Relaxed structures from a DFT study of Sn on Si's site at the I3 (T2) stacking fault on (0001) in Si (P63/mmc)

They can include metastable forms, forms that only their symmetry keeps from distorting, and reference structures, such as a clean host or a free molecule. Many lattices were held, and may come from another functional. Learned potentials proposed many of the starting structures, and made any amorphous part.

A periodic cell with the fault and a point defect at one site (239 Si and 1 Sn atoms), relaxed in r2SCAN:
240
Lattice="11.487 -6.632 0 0 13.264 0 0 0 31.6319" pbc="T T T"
Si 9.568 -3.315 0.019
Si 0.003 0.001 0.016
Si 7.656 0.001 0.016
Si 11.483 0.003 0.019
Si 9.577 3.317 0.019
Si 3.829 6.629 0.016
Si 7.662 6.635 0.019
Si 1.913 9.943 0.019
Si 5.745 9.943 0.019
Si 3.829 -0.165 2.333
Si 1.772 3.398 2.333
Si 5.886 3.398 2.333
Si 9.544 -3.309 2.389
Si 0.006 0.003 2.387
Si 7.653 0.003 2.387
Si 11.467 0.02 2.389
Si 9.601 3.323 2.389
Si 3.83 6.626 2.387
Si 7.679 6.653 2.389
Si 1.906 9.92 2.389
Si 5.751 9.92 2.389
Si 7.658 -4.421 3.195
Si 11.443 -4.416 3.19
Si 5.762 -1.146 3.189
Si 9.566 -1.102 3.189
Sn 3.829 2.211 3.201
Si 7.702 2.216 3.189
Si 9.58 5.53 3.189
Si 1.889 5.562 3.19
Si 5.771 5.563 3.189
Si 0 8.842 3.195
Si 3.829 8.835 3.189
Si 1.897 12.118 3.19
Si 7.658 -4.421 5.563
Si 1.916 -1.106 5.562
Si 5.742 -1.106 5.562
Si 9.572 -1.105 5.56
Si 0 2.212 5.562
Si 7.658 2.212 5.562
Si 1.913 5.526 5.562
Si 5.746 5.526 5.562
Si 9.574 5.527 5.56
Si 0 8.842 5.563
Si 3.829 8.842 5.56
Si 3.829 2.211 5.738
Si 5.743 -3.317 6.363
Si 9.572 -3.316 6.363
Si 0.001 0 6.362
Si 3.829 -0.024 6.402
Si 7.658 0 6.361
Si 1.894 3.328 6.401
Si 5.764 3.328 6.401
Si 9.573 3.316 6.363
Si -0.001 6.632 6.363
Si 3.829 6.631 6.361
Si 7.659 6.632 6.363
Si 1.915 9.947 6.363
Si 9.571 -3.315 8.732
Si 0.002 0.001 8.733
Si 7.656 0.001 8.732
Si 11.485 0 8.733
Si 9.574 3.317 8.733
Si 3.829 6.63 8.732
Si 7.66 6.633 8.733
Si 1.915 9.946 8.733
Si 5.743 9.946 8.733
Si 3.829 -0.016 8.761
Si 1.9 3.324 8.761
Si 5.757 3.324 8.761
Si 7.658 -4.421 9.531
Si 11.479 -4.423 9.543
Si 5.75 -1.112 9.543
Si 9.571 -1.104 9.531
Si 3.829 2.211 9.531
Si 7.667 2.208 9.543
Si 1.912 5.535 9.543
Si 5.746 5.535 9.543
Si 9.574 5.528 9.531
Si 0 8.843 9.531
Si 3.829 8.841 9.531
Si 1.908 12.152 9.543
Si 7.658 -4.421 11.902
Si 11.483 -4.423 11.91
Si 5.747 -1.107 11.91
Si 9.573 -1.105 11.902
Si 3.829 2.211 11.902
Si 7.662 2.209 11.91
Si 1.915 5.531 11.91
Si 5.744 5.531 11.91
Si 9.572 5.527 11.902
Si 0 8.843 11.902
Si 3.829 8.843 11.902
Si 1.911 12.157 11.91
Si 9.57 -3.315 12.699
Si 3.829 -0.001 12.696
Si 7.66 -0.001 12.702
Si 11.485 0.001 12.699
Si 1.914 3.316 12.696
Si 5.744 3.316 12.696
Si 9.574 3.317 12.699
Si 3.829 6.635 12.702
Si 7.66 6.633 12.699
Si 11.485 6.631 12.702
Si 1.914 9.946 12.699
Si 5.744 9.946 12.699
Si 5.744 -3.317 15.048
Si 9.572 -3.315 15.048
Si 3.829 0 15.046
Si 1.915 3.316 15.046
Si 5.744 3.316 15.046
Si 9.574 3.317 15.048
Si -0.001 6.633 15.049
Si 7.659 6.633 15.048
Si 1.915 9.947 15.048
Si -0.001 0 15.051
Si 7.659 0 15.05
Si 3.829 6.633 15.05
Si 9.573 -5.526 15.842
Si 3.829 -2.211 15.839
Si 7.657 -2.211 15.842
Si 1.915 1.106 15.839
Si 5.743 1.105 15.839
Si 9.573 1.106 15.842
Si 0 4.421 15.839
Si 3.829 4.421 15.84
Si 7.658 4.422 15.84
Si 1.914 7.737 15.842
Si 5.744 7.737 15.842
Si 0.001 11.053 15.842
Si 9.573 -5.527 18.212
Si 3.829 -2.21 18.21
Si 7.658 -2.211 18.212
Si 1.915 1.105 18.21
Si 5.744 1.105 18.21
Si 9.573 1.105 18.212
Si 0.001 4.421 18.21
Si 3.829 4.421 18.21
Si 7.658 4.421 18.21
Si 1.915 7.737 18.212
Si 5.744 7.737 18.212
Si 0 11.053 18.212
Si 5.744 -3.315 19.004
Si 9.573 -3.316 19.004
Si 0.001 0.001 19.004
Si 3.829 0 19.004
Si 7.658 0 19.004
Si 1.915 3.316 19.004
Si 5.744 3.316 19.004
Si 9.572 3.316 19.004
Si 0.001 6.632 19.004
Si 3.829 6.631 19.004
Si 7.658 6.632 19.004
Si 1.915 9.949 19.004
Si 5.743 -3.316 21.353
Si 9.573 -3.316 21.353
Si 0.001 0 21.354
Si 3.829 0 21.353
Si 7.657 0 21.353
Si 1.915 3.316 21.353
Si 5.743 3.315 21.354
Si 9.572 3.316 21.353
Si 0.001 6.631 21.353
Si 3.829 6.631 21.354
Si 7.658 6.631 21.353
Si 1.915 9.948 21.353
Si 7.658 -4.421 22.144
Si 1.915 -1.105 22.147
Si 5.743 -1.105 22.147
Si 9.573 -1.105 22.144
Si 0.001 2.211 22.147
Si 3.829 2.21 22.148
Si 7.658 2.211 22.147
Si 1.915 5.526 22.147
Si 5.744 5.526 22.147
Si 9.573 5.527 22.144
Si 0 8.843 22.144
Si 3.829 8.842 22.144
Si 7.658 -4.421 24.513
Si 1.916 -1.105 24.516
Si 5.743 -1.105 24.516
Si 9.573 -1.105 24.512
Si 0.001 2.211 24.517
Si 3.829 2.211 24.518
Si 7.658 2.211 24.517
Si 1.914 5.526 24.517
Si 5.744 5.526 24.516
Si 9.573 5.527 24.512
Si 0.001 8.843 24.513
Si 3.829 8.843 24.512
Si 9.572 -3.315 25.31
Si -0.001 -0.001 25.31
Si 3.829 0.001 25.318
Si 7.659 -0.001 25.309
Si 11.486 0 25.311
Si 1.916 3.315 25.318
Si 5.743 3.315 25.318
Si 9.574 3.317 25.311
Si 3.829 6.633 25.309
Si 7.66 6.632 25.31
Si 1.915 9.946 25.311
Si 5.743 9.946 25.311
Si 9.57 -3.315 27.677
Si 3.829 0.001 27.687
Si 7.661 -0.002 27.675
Si 11.485 0.001 27.677
Si 1.915 3.316 27.687
Si 5.743 3.316 27.687
Si 9.575 3.317 27.677
Si 3.829 6.635 27.675
Si 7.661 6.633 27.677
Si 11.484 6.63 27.675
Si 1.915 9.945 27.677
Si 5.744 9.945 27.677
Si 7.659 -4.421 28.478
Si 11.482 -4.424 28.471
Si 5.749 -1.109 28.471
Si 9.573 -1.106 28.481
Si 3.83 2.211 28.496
Si 7.664 2.208 28.471
Si 1.914 5.533 28.471
Si 5.745 5.533 28.471
Si 9.573 5.526 28.481
Si 0.001 8.843 28.478
Si 3.829 8.843 28.481
Si 1.91 12.155 28.471
Si 7.658 -4.422 30.847
Si 11.475 -4.424 30.836
Si 5.752 -1.115 30.836
Si 7.671 2.208 30.836
Si 1.911 5.539 30.836
Si 5.748 5.539 30.836
Si 0 8.843 30.847
Si 1.907 12.149 30.836
Si 9.571 -1.105 30.85
Si 3.829 2.211 30.872
Si 9.575 5.527 30.85
Si 3.829 8.841 30.85
Si 3.829 -0.026 31.618
Si 1.892 3.329 31.618
Si 5.766 3.329 31.618

A periodic cell with the fault and a point defect at one site (239 Si and 1 Sn atoms), relaxed in r2SCAN:
240
Lattice="11.487 -6.632 0 0 13.264 0 0 0 31.6319" pbc="T T T"
Si 5.751 -3.319 0.022
Si 9.555 -3.274 0.021
Sn 0.002 0.002 0.033
Si 3.874 -0.004 0.022
Si 7.658 0.001 0.028
Si 5.738 3.313 0.022
Si 9.547 3.282 0.021
Si 1.934 3.358 0.022
Si 0 6.641 0.021
Si 3.83 6.633 0.028
Si 7.615 6.628 0.021
Si 1.941 9.914 0.021
Si 5.744 -3.316 2.393
Si 9.573 -3.314 2.394
Si 3.831 -0.001 2.394
Si 7.658 0.001 2.395
Si 1.915 3.318 2.394
Si 5.744 3.316 2.393
Si 9.571 3.318 2.393
Si 0 6.633 2.392
Si 3.829 6.632 2.396
Si 7.658 6.631 2.394
Si 1.916 9.949 2.394
Si 0.001 0.002 2.57
Si 7.659 -4.421 3.193
Si 1.937 -1.117 3.233
Si 5.744 -1.106 3.195
Si 9.573 -1.104 3.195
Si 0.001 2.237 3.232
Si 3.83 2.212 3.193
Si 7.659 2.211 3.195
Si 1.914 5.528 3.195
Si 5.744 5.527 3.196
Si 9.552 5.516 3.232
Si 0 8.844 3.193
Si 3.829 8.843 3.195
Si 7.66 -4.422 5.565
Si 1.928 -1.113 5.593
Si 5.745 -1.107 5.565
Si 9.573 -1.103 5.565
Si 0 2.227 5.592
Si 3.828 2.21 5.565
Si 7.656 2.21 5.565
Si 1.914 5.529 5.565
Si 5.742 5.525 5.565
Si 9.559 5.519 5.592
Si 0 8.845 5.565
Si 3.83 8.842 5.565
Si 5.744 -3.317 6.364
Si 9.566 -3.31 6.375
Si 0 0.001 6.365
Si 3.837 0.002 6.376
Si 7.658 0 6.364
Si 1.921 3.322 6.375
Si 5.742 3.315 6.365
Si 9.57 3.308 6.375
Si 0 6.634 6.364
Si 3.829 6.632 6.364
Si 7.65 6.634 6.375
Si 1.916 9.94 6.375
Si 9.568 -3.315 8.74
Si -0.001 -0.001 8.733
Si 3.832 0.001 8.741
Si 7.657 -0.001 8.732
Si 1.918 3.317 8.74
Si 5.743 3.315 8.734
Si 9.572 3.311 8.74
Si -0.001 6.631 8.733
Si 3.828 6.631 8.733
Si 7.654 6.633 8.74
Si 1.914 9.943 8.741
Si 5.742 9.947 8.733
Si 7.655 -4.421 9.537
Si 1.915 -1.106 9.531
Si 5.745 -1.107 9.534
Si 9.572 -1.104 9.534
Si 0 2.21 9.531
Si 3.831 2.211 9.537
Si 7.656 2.208 9.534
Si 1.914 5.528 9.534
Si 5.741 5.525 9.534
Si 9.572 5.526 9.531
Si -0.001 8.839 9.537
Si 3.83 8.841 9.534
Si 5.744 -1.107 11.903
Si 9.572 -1.105 11.903
Si -0.001 2.21 11.9
Si 3.829 2.21 11.905
Si 7.656 2.209 11.903
Si 1.914 5.527 11.903
Si 5.742 5.524 11.903
Si 9.571 5.525 11.9
Si -0.001 8.841 11.905
Si 3.83 8.841 11.903
Si 7.657 8.842 11.905
Si 1.914 12.157 11.9
Si 9.572 -3.317 12.695
Si 3.828 -0.002 12.695
Si 7.657 -0.001 12.696
Si 1.913 3.315 12.695
Si 5.743 3.315 12.698
Si 9.571 3.315 12.695
Si -0.001 6.631 12.698
Si 3.828 6.631 12.697
Si 7.657 6.63 12.695
Si 1.914 9.947 12.695
Si 5.743 9.947 12.698
Si -0.001 13.263 12.693
Si 5.743 -3.317 15.047
Si 9.573 -3.317 15.044
Si 0 -0.001 15.043
Si 3.829 -0.001 15.044
Si 7.658 -0.001 15.045
Si 1.914 3.315 15.044
Si 5.743 3.315 15.047
Si 9.572 3.315 15.044
Si 0 6.631 15.047
Si 3.829 6.631 15.046
Si 7.658 6.631 15.044
Si 1.914 9.947 15.044
Si 7.658 -2.212 15.838
Si 1.914 1.104 15.837
Si 5.743 1.104 15.838
Si 9.572 1.105 15.837
Si 0 4.42 15.837
Si 3.828 4.42 15.838
Si 7.658 4.421 15.837
Si 1.914 7.737 15.838
Si 5.744 7.736 15.838
Si 9.572 7.736 15.836
Si -0.001 11.053 15.836
Si 3.828 11.052 15.838
Si 9.573 -5.527 18.207
Si 3.829 -2.211 18.208
Si 7.659 -2.211 18.208
Si 1.914 1.105 18.208
Si 5.743 1.105 18.208
Si 9.572 1.105 18.208
Si 0 4.42 18.207
Si 3.828 4.421 18.208
Si 7.658 4.421 18.207
Si 1.915 7.738 18.208
Si 5.744 7.737 18.208
Si 0 11.053 18.207
Si 5.744 -3.316 18.999
Si 9.573 -3.317 19.001
Si 0 0 19.001
Si 3.828 0 19.001
Si 7.658 0 19
Si 1.914 3.315 19.001
Si 5.744 3.316 18.999
Si 9.573 3.316 19.001
Si 0 6.632 18.998
Si 3.829 6.632 19
Si 7.659 6.631 19.001
Si 1.914 9.949 19.001
Si 5.744 -3.315 21.347
Si 7.658 0 21.349
Si 5.744 3.316 21.347
Si 0 6.632 21.347
Si 3.83 6.632 21.349
Si 9.574 -3.316 21.351
Si 0 0 21.352
Si 3.829 -0.001 21.351
Si 1.914 3.316 21.351
Si 9.572 3.317 21.351
Si 7.659 6.631 21.351
Si 1.916 9.949 21.351
Si 7.658 -4.421 22.139
Si 1.914 -1.104 22.147
Si 5.745 -1.106 22.142
Si 9.574 -1.104 22.141
Si 0 2.21 22.147
Si 3.83 2.212 22.139
Si 7.657 2.211 22.141
Si 1.915 5.528 22.141
Si 5.743 5.526 22.142
Si 9.574 5.527 22.147
Si 0.001 8.842 22.139
Si 3.831 8.843 22.142
Si 7.656 -4.418 24.507
Si 1.915 -1.104 24.518
Si 5.747 -1.106 24.51
Si 9.573 -1.101 24.51
Si 0.001 2.211 24.518
Si 3.833 2.214 24.507
Si 7.657 2.21 24.51
Si 1.916 5.531 24.51
Si 5.742 5.526 24.51
Si 9.574 5.528 24.518
Si 0.001 8.84 24.507
Si 3.833 8.842 24.51
Si 5.744 -3.315 25.313
Si 9.568 -3.311 25.303
Si 0.001 0.001 25.326
Si 3.835 0.003 25.303
Si 7.659 0.001 25.311
Si 1.92 3.32 25.303
Si 5.745 3.317 25.313
Si 9.573 3.311 25.302
Si 0.001 6.632 25.312
Si 3.83 6.633 25.311
Si 7.654 6.635 25.303
Si 1.916 9.943 25.303
Si 5.746 -3.316 27.682
Si 9.565 -3.305 27.667
Si 0.002 0.001 27.701
Si 3.842 0.004 27.667
Si 7.659 0.002 27.679
Si 1.924 3.327 27.667
Si 5.743 3.317 27.682
Si 9.57 3.306 27.667
Si 0.001 6.635 27.682
Si 3.83 6.633 27.679
Si 7.647 6.636 27.667
Si 1.92 9.937 27.667
Si 1.937 -1.117 28.449
Si 0.001 2.237 28.448
Si 9.552 5.516 28.448
Si 7.662 -4.421 28.479
Si 5.749 -1.105 28.482
Si 9.572 -1.099 28.482
Si 3.828 2.211 28.479
Si 7.656 2.209 28.482
Si 1.917 5.533 28.482
Si 5.74 5.527 28.482
Si 0.001 8.847 28.479
Si 3.834 8.84 28.482
Si 7.664 -4.423 30.85
Si 2.059 -1.187 30.796
Si 0.001 2.378 30.795
Si 9.432 5.446 30.795
Si 0.001 8.85 30.85
Si 5.773 -1.112 30.853
Si 9.565 -1.076 30.853
Si 3.825 2.208 30.85
Si 7.639 2.191 30.853
Si 5.717 5.52 30.853
Si 1.923 5.556 30.853
Si 3.85 8.823 30.853
